Relaxed structures from a DFT study of interstitial H near the interface of Si4O5N2 on Si(001)

They can include metastable forms and reference structures, such as a clean host or a free molecule. Learned potentials proposed many of the starting structures, and made any amorphous part.

A periodic cell (H7N22O54Si154, charge +1), relaxed in HSE06:
237
Lattice="11.5491 0 0 0 11.5491 0 -0.5436 -0.5228 28.8671" pbc="T T T"
O 10.913 7.283 0.165
O 3.302 11.322 0.34
O 0.392 11.355 0.323
Si 10.301 11.418 0.516
Si 9.297 3.833 0.574
O 5.153 6.031 0.61
Si 4.941 11.249 0.629
Si 2.197 3.564 0.663
Si 4.575 7.538 0.674
Si 5.183 3.291 0.831
Si 9.472 7.446 1
Si 2.275 7.584 1.034
Si 1.845 11.353 1.131
Si 9.566 1.788 1.825
O 5.552 8.074 1.861
Si 5.469 5.239 2.048
Si 1.799 5.525 2.038
Si 9.557 9.576 1.966
Si 5.483 1.46 2.134
Si 1.844 1.83 2.239
Si 9.38 5.514 2.227
Si 5.534 9.666 2.294
Si 1.819 9.424 2.387
Si 7.584 1.722 3.261
Si 11.359 1.863 3.415
Si 7.393 5.604 3.42
Si 11.404 5.56 3.429
Si 7.62 9.654 3.389
Si 3.651 5.565 3.515
Si 11.34 9.455 3.518
Si 3.703 1.727 3.634
Si 3.689 9.571 3.744
Si 7.5 3.649 4.731
Si 7.502 7.612 4.701
Si 7.586 -0.063 4.814
Si 11.358 7.499 4.812
Si 11.367 11.451 4.779
Si 3.705 3.689 4.916
Si 11.383 3.707 4.859
Si 3.701 7.518 4.876
Si 3.645 11.452 5.054
Si 9.409 7.536 6.131
Si 1.669 -0.11 6.248
Si 9.482 -0.101 6.184
Si 1.751 3.688 6.231
Si 5.651 3.675 6.213
Si 9.418 3.705 6.155
Si 1.738 7.538 6.183
Si 5.646 7.561 6.18
Si 5.664 11.43 6.216
Si 5.655 5.631 7.544
Si 9.424 5.634 7.531
Si 1.712 9.479 7.527
Si 5.625 9.486 7.545
Si 9.449 9.485 7.5
Si 1.729 1.785 7.602
Si 5.633 1.77 7.586
Si 9.464 1.799 7.557
Si 1.75 5.633 7.571
Si 3.684 1.759 8.907
Si 7.549 1.766 8.925
Si 11.372 1.787 8.945
Si 3.705 5.639 8.904
Si 7.541 5.637 8.939
Si 11.358 5.639 8.914
Si 3.654 9.505 8.857
Si 7.546 9.498 8.9
Si 11.361 9.495 8.892
Si 3.691 3.683 10.244
Si 3.668 7.606 10.236
Si -0.168 -0.15 10.297
Si 3.666 -0.159 10.268
Si 7.538 -0.147 10.303
Si -0.167 3.703 10.277
Si 7.535 3.685 10.256
Si -0.171 7.596 10.255
Si 7.544 7.59 10.267
Si 5.578 -0.132 11.635
Si 9.448 3.643 11.599
Si 1.778 3.669 11.617
Si 5.61 3.68 11.601
Si 1.753 7.574 11.629
Si 9.473 7.613 11.619
Si 5.592 7.673 11.587
Si 1.769 -0.151 11.67
Si 9.466 -0.145 11.668
Si 9.497 5.612 12.818
Si 5.564 5.694 12.801
Si 1.753 5.606 12.934
Si 1.75 1.773 13.046
Si 5.568 1.774 13.011
Si 9.445 1.767 13.043
Si 1.804 9.476 13.051
Si 9.461 9.504 13.06
Si 5.656 9.55 13.069
Si 7.53 5.761 14.01
Si -0.204 5.43 14.237
Si 3.711 5.662 14.248
Si -0.181 1.709 14.422
Si 7.486 1.724 14.374
Si 3.671 1.845 14.428
Si -0.139 9.46 14.39
Si 3.737 9.563 14.457
Si 7.573 9.649 14.505
Si 7.33 3.86 15.273
Si -0.183 7.382 15.48
Si 7.569 7.547 15.531
Si 3.612 3.849 15.744
Si 4.035 7.538 15.652
Si -0.185 -0.215 15.814
Si 3.732 -0.054 15.824
Si -0.29 3.602 15.82
Si 7.621 -0.003 16.06
H 2.831 7.332 16.648
Si 9.051 3.858 16.754
Si 5.634 4.44 16.795
Si 9.467 7.068 16.778
Si 5.896 6.774 16.939
Si 1.74 0.187 17.035
H 1.719 1.688 17.03
Si 1.669 4.292 17.076
Si 1.358 6.755 17.073
Si 5.575 -0.03 17.315
N 9.3 5.421 17.424
Si 9.676 -0.032 17.482
O 8.285 2.754 17.769
O 5.341 10.112 18.186
O 6.033 3.944 18.336
O 1.28 7.818 18.291
N 5.637 1.344 18.434
N 9.744 7.637 18.402
O 9.47 10.231 18.446
O 10.238 1.117 18.538
O 6.334 6.988 18.493
Si 6.891 2.59 18.611
O 1.977 3.675 18.557
Si 9.699 6.016 18.961
Si 1.84 -0.055 19.378
Si 9.381 8.944 19.421
O 11.15 5.49 19.46
O 3.391 8.665 19.508
Si 4.415 9.935 19.533
N 3.555 -0.108 19.609
Si 1.796 8.374 19.73
Si 4.532 1.315 19.804
Si 7.155 7.067 19.9
Si 10.858 1.312 20.047
N 1.036 1.476 19.961
N 7.802 8.671 20.024
O 7.398 2.307 20.107
Si 1.914 3.022 20.05
N 8.493 5.927 20.137
N 1.192 9.99 20.076
N 3.473 2.511 20.582
O 1.377 7.097 20.716
O 10.385 9.019 20.742
O 7.538 -0.308 20.82
Si 0.444 5.706 20.842
O 5.399 9.684 20.785
O 10.594 -0.022 20.903
O 10.143 2.484 20.91
H 6.129 6.833 20.916
O 1.312 4.29 20.966
Si 6.998 9.738 21.078
Si 7.04 1.182 21.242
Si -0.107 10.19 21.195
N 5.361 1.157 21.345
Si 9.011 5.648 21.753
N 10.745 5.877 22.04
H 2.907 0.502 22.091
Si 3.876 1.6 22.087
O 8.63 4.152 22.22
Si 9.248 2.666 22.278
O 7.986 1.655 22.457
O 8.073 6.698 22.548
O 7.283 9.261 22.606
O 0.53 10.373 22.679
Si 7.205 7.81 23.328
O 5.622 7.421 23.373
O 10.161 2.437 23.578
O 3.949 2.038 23.65
Si 10.952 6.167 23.736
H 1.193 4.678 23.768
O 10.799 7.747 24.09
Si 1.002 10.891 24.174
N 0.846 5.454 24.315
O 3.223 8.086 24.347
O 2.505 -0.055 24.369
H 7.073 4.369 24.355
O 9.621 5.544 24.44
O 0.044 0.551 24.628
Si 4.7 7.508 24.703
Si 3.579 1.039 24.925
N 7.817 7.749 24.923
Si 10.479 1.662 24.958
N 0.878 9.484 25.131
N 7.103 4.955 25.176
Si 8.372 6.091 25.322
O 4.905 0.261 25.426
O 4.602 6.027 25.387
Si 10.906 8.756 25.364
O 9.783 9.907 25.461
O 9.206 0.913 25.616
Si 2.192 8.495 25.551
N 5.369 8.618 25.834
O 11.001 2.776 25.991
Si 1.34 5.542 25.97
Si 7.048 8.832 26.045
N 7.265 10.553 26.039
O 3.038 1.957 26.137
Si 5.733 5.146 26.179
O 1.798 7.069 26.211
Si 8.894 11.012 26.265
O 2.469 4.465 26.393
Si 5.919 -0.084 26.662
O 10.893 7.911 26.733
O 2.951 9.363 26.668
N 5.095 3.677 26.805
N 8.873 6.166 26.939
Si 3.401 3.293 27.019
N -0.003 5.248 27.011
Si 4.446 9.097 27.187
O 6.465 1.297 27.308
Si -0.404 3.611 27.359
O 6.301 6.03 27.426
Si 10.46 6.508 27.43
O 7.45 8.38 27.555
Si 6.068 2.75 27.937
Si 7.631 6.798 27.947
N 5.089 10.537 27.889
O 9.219 11.013 27.856
O 0.709 2.84 28.225
O 4.373 7.898 28.247
O 9.873 3.59 28.318
O 7.421 3.424 28.503
H 1.215 7.291 28.543
N 3.184 2.997 28.733

A periodic cell (H7N22O54Si154, net moment 1 μB), relaxed in HSE06:
237
Lattice="11.5491 0 0 0 11.5491 0 -0.5436 -0.5228 28.8671" pbc="T T T"
O 10.914 7.287 0.166
O 3.297 11.328 0.334
O 0.389 11.362 0.32
Si 10.298 11.422 0.518
Si 9.299 3.836 0.573
O 5.138 6.037 0.603
Si 4.937 11.254 0.626
Si 2.197 3.568 0.659
Si 4.566 7.546 0.671
Si 5.184 3.293 0.83
Si 9.472 7.451 1.002
Si 2.267 7.597 1.032
Si 1.842 11.361 1.129
Si 9.562 1.793 1.825
O 5.546 8.08 1.855
Si 5.461 5.247 2.041
Si 1.795 5.533 2.029
Si 9.553 9.583 1.968
Si 5.478 1.463 2.134
Si 1.84 1.838 2.237
Si 9.376 5.519 2.225
Si 5.527 9.672 2.293
Si 1.813 9.434 2.388
Si 7.577 1.73 3.261
Si 11.355 1.871 3.415
Si 7.384 5.616 3.41
Si 11.402 5.569 3.422
Si 7.612 9.663 3.389
Si 3.644 5.573 3.511
Si 11.335 9.466 3.522
Si 3.696 1.734 3.635
Si 3.683 9.58 3.745
Si 7.486 3.664 4.723
Si 7.492 7.62 4.698
Si 7.577 -0.053 4.815
Si 11.359 -0.087 4.784
Si 11.351 7.506 4.809
Si 3.695 3.699 4.915
Si 11.377 3.72 4.853
Si 3.692 7.525 4.874
Si 3.636 -0.088 5.057
Si 9.405 3.729 6.138
Si 9.401 7.547 6.125
Si 5.655 -0.108 6.22
Si 9.471 -0.086 6.187
Si 1.741 3.699 6.232
Si 5.64 3.688 6.21
Si 1.729 7.546 6.183
Si 5.636 7.569 6.179
Si 1.66 -0.099 6.255
Si 9.445 1.833 7.539
Si 5.643 5.641 7.546
Si 9.411 5.647 7.528
Si 1.702 9.487 7.529
Si 5.614 9.494 7.544
Si 9.439 9.493 7.494
Si 1.716 1.8 7.608
Si 5.621 1.785 7.587
Si 1.739 5.642 7.574
Si 3.673 1.773 8.913
Si 7.542 1.797 8.918
Si 11.341 1.82 8.93
Si 3.693 5.648 8.909
Si 7.529 5.651 8.94
Si 11.343 5.652 8.914
Si 3.643 9.513 8.859
Si 7.538 9.508 8.894
Si 11.346 9.505 8.889
Si 3.654 7.613 10.242
Si 3.653 -0.15 10.27
Si 7.538 -0.123 10.273
Si 11.344 -0.12 10.262
Si -0.184 3.723 10.287
Si 3.679 3.696 10.257
Si 7.515 3.707 10.269
Si -0.186 7.606 10.259
Si 7.527 7.602 10.269
Si 1.723 -0.118 11.627
Si 5.588 -0.111 11.608
Si 1.762 3.69 11.63
Si 5.592 3.713 11.627
Si 9.429 3.657 11.611
Si 1.738 7.578 11.635
Si 9.455 7.613 11.624
Si 5.577 7.678 11.594
Si 9.449 -0.151 11.661
Si 9.472 5.622 12.844
Si 5.528 5.724 12.852
Si 1.734 1.778 13.04
Si 5.557 1.778 13.003
Si 9.436 1.759 13.032
Si 1.744 5.619 12.966
Si 1.734 9.525 12.992
Si 5.664 9.582 13.033
Si 9.441 9.498 13.069
Si 7.504 5.771 14.046
Si 3.691 9.858 14.214
Si -0.222 5.433 14.252
Si 3.682 5.701 14.315
Si -0.197 1.701 14.416
Si 7.48 1.713 14.361
Si 3.661 1.885 14.415
Si -0.158 9.415 14.399
Si 7.547 9.62 14.515
Si 7.326 3.838 15.272
Si -0.13 7.351 15.537
H 3.667 8.669 15.524
Si 7.508 7.534 15.597
Si 3.58 3.846 15.744
Si -0.194 -0.237 15.797
Si 3.721 0.014 15.796
Si -0.289 3.588 15.822
Si 7.615 -0.02 16.048
Si 3.714 7.211 16.127
Si 9.053 3.844 16.748
Si 5.628 4.391 16.79
Si 9.472 7.059 16.78
Si 1.727 0.186 17.019
H 1.667 1.684 17.039
Si 5.83 6.711 17.008
Si 1.597 6.782 17.015
Si 1.648 4.324 17.081
Si 5.567 -0.051 17.295
N 9.289 5.406 17.427
Si 9.676 -0.054 17.474
O 8.294 2.73 17.766
O 5.322 10.092 18.167
O 6.024 3.895 18.337
O 1.317 7.8 18.278
N 5.649 1.306 18.435
N 9.756 7.613 18.414
O 9.47 10.21 18.446
O 10.239 1.091 18.539
Si 6.9 2.557 18.602
O 1.963 3.657 18.552
O 6.326 6.907 18.551
Si 9.705 5.992 18.96
Si 1.84 -0.072 19.362
Si 9.389 8.922 19.419
O 11.138 5.444 19.479
O 3.403 8.647 19.545
Si 4.416 9.919 19.527
N 3.554 -0.124 19.607
Si 1.8 8.351 19.71
Si 4.537 1.294 19.795
Si 7.166 7.039 19.926
Si 10.863 1.294 20.042
N 1.039 1.458 19.961
Si 1.915 3.008 20.038
N 7.808 8.65 20.024
O 7.407 2.283 20.102
N 1.192 9.973 20.064
N 8.507 5.908 20.152
N 3.477 2.494 20.573
O 1.372 7.082 20.716
O 7.553 -0.325 20.828
Si 0.452 5.686 20.837
O 10.384 9.007 20.75
O 5.411 9.685 20.776
O 10.6 -0.034 20.911
O 10.145 2.466 20.908
O 1.325 4.273 20.974
H 6.165 6.83 20.974
Si 7.007 9.722 21.07
Si 7.044 1.164 21.238
Si -0.099 10.176 21.186
N 5.365 1.141 21.341
Si 9.028 5.629 21.757
N 10.759 5.859 22.05
H 2.91 0.489 22.091
Si 3.878 1.587 22.074
O 8.641 4.137 22.235
Si 9.252 2.648 22.272
O 7.985 1.643 22.458
O 8.098 6.675 22.575
O 7.288 9.243 22.602
O 0.538 10.363 22.676
Si 7.216 7.795 23.325
O 5.631 7.406 23.379
O 3.95 2.032 23.64
O 10.166 2.418 23.573
H 1.26 4.733 23.747
Si 10.96 6.159 23.737
O 10.797 7.741 24.091
Si 1.007 10.883 24.166
N 0.857 5.457 24.324
O 3.226 8.076 24.349
O 2.509 -0.062 24.37
H 7.08 4.368 24.358
O 9.641 5.535 24.464
O 0.05 0.539 24.635
Si 4.706 7.502 24.703
Si 3.583 1.037 24.915
N 7.822 7.745 24.926
Si 10.486 1.653 24.955
N 0.881 9.477 25.129
N 7.111 4.951 25.18
Si 8.381 6.089 25.323
O 4.909 0.261 25.423
O 4.607 6.023 25.392
Si 10.909 8.75 25.361
O 9.786 9.902 25.464
O 9.212 0.908 25.619
Si 2.196 8.491 25.551
N 5.371 8.617 25.831
O 11.002 2.771 25.988
Si 1.346 5.543 25.976
Si 7.051 8.83 26.042
N 7.267 10.551 26.036
O 3.044 1.957 26.129
Si 5.74 5.143 26.182
O 1.809 7.069 26.226
Si 8.897 11.008 26.265
O 2.475 4.465 26.398
Si 5.922 -0.085 26.659
O 10.897 7.908 26.733
O 2.955 9.369 26.661
N 5.1 3.674 26.804
N 8.874 6.166 26.944
Si 3.406 3.289 27.016
N 0 5.248 27.013
Si 4.448 9.1 27.183
O 6.468 1.296 27.307
Si -0.402 3.609 27.354
O 6.304 6.028 27.431
Si 10.462 6.508 27.432
O 7.449 8.381 27.555
Si 6.071 2.749 27.938
Si 7.633 6.8 27.949
N 5.089 10.539 27.886
O 9.216 11.011 27.857
O 0.712 2.838 28.218
O 4.371 7.899 28.241
O 9.877 3.587 28.316
O 7.425 3.424 28.498
H 1.206 7.31 28.543
N 3.186 2.994 28.729

A periodic cell (H7N22O54Si154, net moment 1 μB), relaxed in HSE06:
237
Lattice="11.5491 0 0 0 11.5491 0 -0.5436 -0.5228 28.8671" pbc="T T T"
O 10.908 7.278 0.161
O 0.391 11.349 0.322
O 3.3 11.317 0.34
Si 10.299 11.412 0.52
Si 9.296 3.828 0.574
O 5.149 6.027 0.609
Si 4.94 11.247 0.629
Si 2.195 3.56 0.658
Si 4.572 7.536 0.674
Si 5.18 3.287 0.826
Si 9.468 7.442 1
Si 2.273 7.581 1.038
Si 1.844 11.348 1.133
Si 9.567 1.784 1.826
O 5.556 8.072 1.855
Si 5.466 5.234 2.047
Si 1.799 5.518 2.039
Si 9.558 9.571 1.971
Si 5.483 1.458 2.132
Si 1.845 1.827 2.237
Si 9.378 5.51 2.227
Si 5.535 9.663 2.295
Si 1.819 9.421 2.391
Si 7.584 1.716 3.264
Si 11.361 1.857 3.417
Si 7.392 5.597 3.421
Si 11.403 5.553 3.431
Si 7.62 9.648 3.394
Si 3.651 5.559 3.519
Si 11.341 9.451 3.523
Si 3.703 1.722 3.635
Si 3.692 9.566 3.748
Si 7.502 3.643 4.736
Si 7.503 7.606 4.704
Si 7.588 -0.068 4.819
Si 11.361 7.492 4.814
Si 11.37 11.446 4.785
Si 3.708 3.682 4.921
Si 11.385 3.699 4.862
Si 3.705 7.512 4.88
Si 3.648 11.448 5.058
Si 9.413 7.53 6.133
Si 9.484 -0.107 6.192
Si 1.753 3.68 6.237
Si 5.653 3.668 6.219
Si 9.421 3.695 6.16
Si 1.741 7.531 6.188
Si 5.65 7.553 6.186
Si 5.667 11.425 6.223
Si 1.673 11.434 6.255
Si 9.431 5.626 7.531
Si 1.717 9.473 7.533
Si 9.454 9.477 7.505
Si 1.732 1.779 7.612
Si 5.638 1.764 7.596
Si 9.464 1.791 7.569
Si 1.755 5.625 7.576
Si 5.662 5.623 7.551
Si 5.629 9.48 7.551
Si 3.69 1.753 8.918
Si 7.55 1.759 8.943
Si 3.71 5.633 8.909
Si 7.553 5.627 8.941
Si 11.363 5.631 8.918
Si 3.659 9.495 8.865
Si 7.552 9.489 8.907
Si 11.366 9.485 8.899
Si 11.374 1.779 8.957
Si 3.673 7.596 10.245
Si -0.162 -0.162 10.307
Si 3.674 -0.169 10.278
Si 7.543 -0.16 10.317
Si -0.163 3.699 10.287
Si 3.7 3.68 10.253
Si 7.546 3.684 10.271
Si -0.162 7.586 10.263
Si 7.553 7.577 10.268
Si 9.458 3.642 11.621
Si 1.784 3.669 11.623
Si 5.62 3.693 11.612
Si 1.758 7.563 11.643
Si 9.479 7.607 11.623
Si 5.604 7.654 11.588
Si 1.777 -0.171 11.679
Si 5.583 -0.161 11.652
Si 9.474 -0.156 11.683
Si 9.499 5.616 12.838
Si 5.546 5.698 12.838
Si 1.765 1.765 13.037
Si 5.596 1.769 12.991
Si 1.768 5.595 12.955
Si 9.471 1.756 13.062
Si 1.817 9.462 13.071
Si 5.646 9.51 13.084
Si 9.468 9.492 13.072
Si 7.527 5.777 14.026
Si -0.197 5.451 14.248
Si 3.703 5.687 14.304
Si -0.145 1.716 14.443
Si 7.5 1.723 14.376
Si 3.703 1.851 14.387
Si -0.135 9.429 14.401
Si 3.748 9.45 14.486
Si 7.572 9.622 14.506
Si 7.34 3.863 15.271
Si -0.113 7.371 15.537
Si 7.54 7.541 15.576
Si 3.805 -0.076 15.7
Si 3.618 3.815 15.732
Si -0.139 -0.223 15.815
Si -0.257 3.622 15.826
Si 3.741 7.484 15.871
Si 7.641 -0.018 16.052
Si 9.068 3.858 16.744
Si 5.629 4.447 16.777
Si 9.49 7.072 16.771
Si 5.789 6.796 16.934
Si 1.696 6.865 16.936
Si 1.848 -0.115 17.006
Si 1.707 4.36 17.054
Si 5.576 -0.038 17.282
H 2.056 1.383 17.337
N 9.298 5.421 17.418
H 2.206 9.987 17.411
Si 9.705 -0.041 17.473
O 8.29 2.75 17.755
O 5.322 10.12 18.175
O 6.032 3.942 18.321
O 1.376 7.752 18.284
N 5.63 1.34 18.406
N 9.756 7.631 18.407
O 9.487 10.229 18.448
O 10.233 1.117 18.542
O 1.954 3.687 18.54
O 6.292 6.968 18.491
Si 6.888 2.589 18.583
Si 9.696 6.01 18.953
Si 1.804 -0.057 19.436
Si 9.377 8.936 19.412
O 11.124 5.456 19.477
Si 4.404 9.941 19.525
N 3.528 -0.101 19.579
O 3.411 8.657 19.578
Si 1.809 8.348 19.716
Si 4.518 1.32 19.766
Si 7.135 7.066 19.875
Si 10.848 1.308 20.047
N 1.025 1.488 19.98
Si 1.906 3.038 20.028
N 7.787 8.672 19.998
O 7.389 2.302 20.085
N 8.48 5.931 20.128
N 1.187 9.961 20.104
N 3.467 2.516 20.559
O 1.356 7.095 20.728
O 7.55 -0.306 20.819
Si 0.435 5.703 20.833
O 10.353 9.013 20.758
O 5.399 9.724 20.778
O 10.6 -0.03 20.905
O 10.123 2.472 20.915
H 6.133 6.845 20.921
O 1.314 4.294 20.97
Si 6.997 9.742 21.058
Si 7.027 1.181 21.218
Si -0.123 10.169 21.2
N 5.347 1.15 21.312
Si 9.002 5.647 21.736
N 10.736 5.873 22.04
H 2.892 0.505 22.071
Si 3.868 1.599 22.055
O 8.62 4.154 22.22
Si 9.225 2.664 22.273
O 7.952 1.665 22.449
O 8.073 6.686 22.56
O 7.282 9.255 22.588
O 0.502 10.364 22.692
Si 7.202 7.809 23.315
O 5.617 7.423 23.373
O 3.947 2.027 23.627
O 10.131 2.426 23.579
H 1.246 4.739 23.733
Si 10.944 6.165 23.727
O 10.789 7.746 24.09
Si 0.99 10.889 24.174
H 7.064 4.381 24.345
N 0.84 5.458 24.315
O 3.216 8.084 24.349
O 2.494 -0.057 24.361
O 9.626 5.541 24.454
O 0.037 0.551 24.638
Si 4.695 7.508 24.699
Si 3.575 1.037 24.905
N 7.81 7.752 24.917
Si 10.467 1.66 24.956
N 0.872 9.483 25.138
N 7.1 4.956 25.173
Si 8.369 6.095 25.315
O 4.897 0.256 25.419
O 4.598 6.027 25.385
Si 10.9 8.753 25.361
O 9.777 9.904 25.464
O 9.199 0.91 25.627
Si 2.186 8.493 25.554
N 5.362 8.617 25.832
O 10.988 2.776 25.988
Si 1.335 5.542 25.966
Si 7.042 8.831 26.039
N 7.259 10.551 26.037
O 3.039 1.961 26.118
Si 5.731 5.146 26.175
O 1.797 7.068 26.219
Si 8.888 11.007 26.268
O 2.466 4.466 26.39
Si 5.911 -0.086 26.655
O 10.887 7.909 26.733
O 2.947 9.364 26.668
N 5.093 3.677 26.8
N 8.865 6.167 26.936
Si 3.399 3.29 27.009
N -0.008 5.247 27.007
Si 4.441 9.096 27.186
O 6.456 1.296 27.3
Si -0.408 3.61 27.355
O 6.296 6.028 27.427
Si 10.453 6.506 27.426
O 7.443 8.379 27.552
Si 6.065 2.749 27.933
Si 7.626 6.798 27.945
N 5.084 10.536 27.886
O 9.212 11.003 27.86
O 0.706 2.838 28.218
O 4.367 7.894 28.245
O 9.873 3.591 28.32
O 7.422 3.416 28.498
H 1.211 7.287 28.548
N 3.182 2.99 28.723

A periodic cell (H7N22O54Si154, charge -1), relaxed in HSE06:
237
Lattice="11.5491 0 0 0 11.5491 0 -0.5436 -0.5228 28.8671" pbc="T T T"
O 10.91 7.282 0.157
O 3.297 11.319 0.334
O 0.389 11.352 0.318
Si 10.297 11.417 0.515
Si 9.297 3.831 0.573
O 5.147 6.031 0.608
Si 4.938 11.249 0.626
Si 2.195 3.564 0.658
Si 4.571 7.54 0.672
Si 5.181 3.29 0.827
Si 9.47 7.445 0.997
Si 2.272 7.585 1.037
Si 1.842 11.351 1.13
Si 9.563 1.786 1.826
O 5.553 8.077 1.853
Si 5.463 5.238 2.048
Si 1.796 5.521 2.039
Si 9.554 9.575 1.969
Si 5.479 1.459 2.131
Si 1.841 1.829 2.235
Si 9.376 5.514 2.226
Si 5.53 9.667 2.296
Si 1.815 9.425 2.391
Si 7.579 1.719 3.264
Si 11.357 1.859 3.418
Si 7.389 5.6 3.421
Si 11.4 5.556 3.432
Si 7.615 9.652 3.394
Si 3.647 5.561 3.519
Si 11.336 9.454 3.524
Si 3.698 1.723 3.635
Si 3.687 9.568 3.749
Si 7.494 3.645 4.738
Si 7.496 7.608 4.706
Si 7.581 -0.065 4.822
Si 11.354 7.495 4.817
Si 11.363 11.449 4.789
Si 3.699 3.683 4.921
Si 11.378 3.701 4.864
Si 3.697 7.514 4.882
Si 3.64 11.45 5.06
Si 9.404 7.53 6.136
Si 9.476 -0.103 6.195
Si 1.745 3.682 6.24
Si 5.643 3.67 6.22
Si 9.413 3.696 6.163
Si 1.733 7.533 6.192
Si 5.641 7.556 6.19
Si 5.658 11.428 6.227
Si 1.665 -0.113 6.26
Si 9.417 5.626 7.535
Si 1.709 9.475 7.54
Si 9.444 9.478 7.505
Si 1.723 1.782 7.618
Si 5.626 1.768 7.6
Si 9.454 1.794 7.576
Si 1.745 5.627 7.581
Si 5.647 5.625 7.555
Si 5.618 9.483 7.556
Si 3.679 1.754 8.926
Si 7.537 1.761 8.95
Si 3.697 5.64 8.919
Si 7.537 5.625 8.945
Si 11.349 5.637 8.921
Si 3.65 9.498 8.875
Si 7.543 9.49 8.907
Si 11.353 9.486 8.901
Si 11.364 1.781 8.965
Si -0.171 -0.164 10.313
Si 3.66 -0.166 10.289
Si 7.524 -0.161 10.319
Si -0.177 3.706 10.291
Si 3.686 3.684 10.261
Si 7.525 3.684 10.284
Si -0.17 7.589 10.269
Si 3.66 7.6 10.261
Si 7.529 7.578 10.267
Si 9.443 3.645 11.628
Si 1.767 3.683 11.629
Si 5.598 3.69 11.634
Si 9.458 7.603 11.61
Si 5.592 7.677 11.603
Si 1.763 -0.188 11.692
Si 5.571 -0.182 11.662
Si 9.457 -0.157 11.68
Si 1.743 7.591 11.661
Si 9.489 5.623 12.844
Si 5.536 5.711 12.838
Si 5.569 1.745 13
Si 1.741 1.766 13.021
Si 1.771 5.616 12.959
Si 9.452 1.755 13.067
Si 1.858 9.471 13.121
Si 5.556 9.516 13.129
Si 9.436 9.483 13.056
Si 7.517 5.777 14.034
Si -0.199 5.475 14.249
Si 3.706 5.745 14.312
Si -0.157 1.733 14.441
Si 7.477 1.726 14.38
Si 3.662 1.901 14.371
Si -0.161 9.437 14.361
Si 7.534 9.617 14.484
Si 3.723 9.672 14.629
Si 7.335 3.864 15.287
Si -0.107 7.4 15.538
Si 7.529 7.547 15.58
Si 3.619 3.858 15.695
Si -0.215 -0.222 15.783
Si -0.254 3.642 15.821
Si 3.744 7.565 15.83
Si 7.593 -0.031 16.034
Si 3.606 0.481 16.201
Si 9.076 3.872 16.75
Si 5.619 4.45 16.786
Si 9.493 7.09 16.76
Si 5.765 6.808 16.93
Si 1.725 6.873 16.915
Si 1.723 4.382 17.025
H 1.921 9.576 16.987
Si 1.709 11.048 17.032
H 3.406 1.739 17.148
Si 5.582 -0.014 17.339
N 9.305 5.44 17.41
Si 9.655 -0.037 17.451
O 8.32 2.793 17.804
O 5.36 10.106 18.19
O 6.025 3.931 18.328
O 1.4 7.674 18.317
N 9.763 7.645 18.403
O 9.472 10.235 18.439
O 10.214 1.11 18.52
N 5.756 1.307 18.512
O 1.961 3.716 18.517
O 6.294 6.978 18.489
Si 6.925 2.613 18.637
Si 9.706 6.025 18.943
Si 1.837 -0.085 19.33
Si 9.385 8.947 19.407
O 11.127 5.464 19.476
Si 4.428 9.938 19.53
N 3.56 -0.105 19.591
O 3.433 8.651 19.568
Si 1.834 8.327 19.72
Si 4.548 1.317 19.777
N 1.05 1.473 19.881
Si 7.142 7.078 19.865
Si 10.875 1.303 20.003
Si 1.923 3.028 19.983
N 7.799 8.682 20.004
N 8.489 5.943 20.122
N 1.217 9.944 20.091
O 7.417 2.378 20.158
N 3.478 2.519 20.55
O 7.554 -0.286 20.83
Si 0.453 5.692 20.825
O 1.379 7.082 20.755
O 10.366 9.025 20.75
O 5.412 9.72 20.797
O 10.642 -0.025 20.881
O 10.163 2.462 20.9
O 1.317 4.272 20.949
H 6.151 6.854 20.922
Si 7.011 9.756 21.06
Si 7.037 1.205 21.239
Si -0.088 10.17 21.175
N 5.358 1.168 21.349
Si 9.016 5.644 21.722
N 10.749 5.868 22.036
H 2.884 0.526 22.075
Si 3.865 1.615 22.053
O 8.652 4.148 22.21
Si 9.258 2.655 22.253
O 7.992 1.654 22.469
O 8.087 6.671 22.57
O 7.303 9.256 22.591
O 0.516 10.366 22.684
Si 7.217 7.808 23.305
O 5.629 7.424 23.37
O 3.932 2.044 23.632
O 10.168 2.43 23.565
H 1.272 4.758 23.721
Si 10.951 6.161 23.719
O 10.791 7.743 24.086
Si 1 10.886 24.161
H 7.076 4.378 24.344
N 0.847 5.456 24.314
O 3.223 8.08 24.346
O 2.503 -0.061 24.366
O 9.64 5.538 24.463
O 0.048 0.545 24.642
Si 4.705 7.509 24.692
Si 3.577 1.044 24.9
Si 10.479 1.66 24.943
N 7.817 7.751 24.914
N 0.878 9.48 25.13
N 7.109 4.953 25.172
Si 8.377 6.095 25.31
O 4.903 0.266 25.415
O 4.608 6.027 25.38
Si 10.906 8.751 25.353
Si 2.191 8.491 25.548
O 9.782 9.903 25.463
O 9.207 0.911 25.61
N 5.368 8.618 25.828
O 10.992 2.771 25.987
Si 1.339 5.541 25.963
Si 7.049 8.832 26.033
N 7.263 10.554 26.033
O 3.042 1.958 26.125
Si 5.738 5.146 26.172
O 1.805 7.066 26.218
Si 8.893 11.012 26.259
O 2.471 4.467 26.39
Si 5.914 -0.084 26.651
O 10.894 7.908 26.727
O 2.951 9.361 26.663
N 5.096 3.678 26.8
N 8.868 6.169 26.934
Si 3.402 3.291 27.01
N -0.005 5.247 27.005
Si 4.446 9.096 27.182
O 6.459 1.296 27.302
Si -0.407 3.61 27.351
O 6.3 6.029 27.424
Si 10.457 6.508 27.422
O 7.446 8.381 27.547
Si 6.066 2.75 27.934
Si 7.63 6.8 27.941
N 5.085 10.537 27.882
O 9.216 11.014 27.852
O 0.708 2.841 28.216
O 4.371 7.895 28.241
O 9.874 3.591 28.317
O 7.423 3.418 28.495
H 1.212 7.29 28.546
N 3.183 2.994 28.724
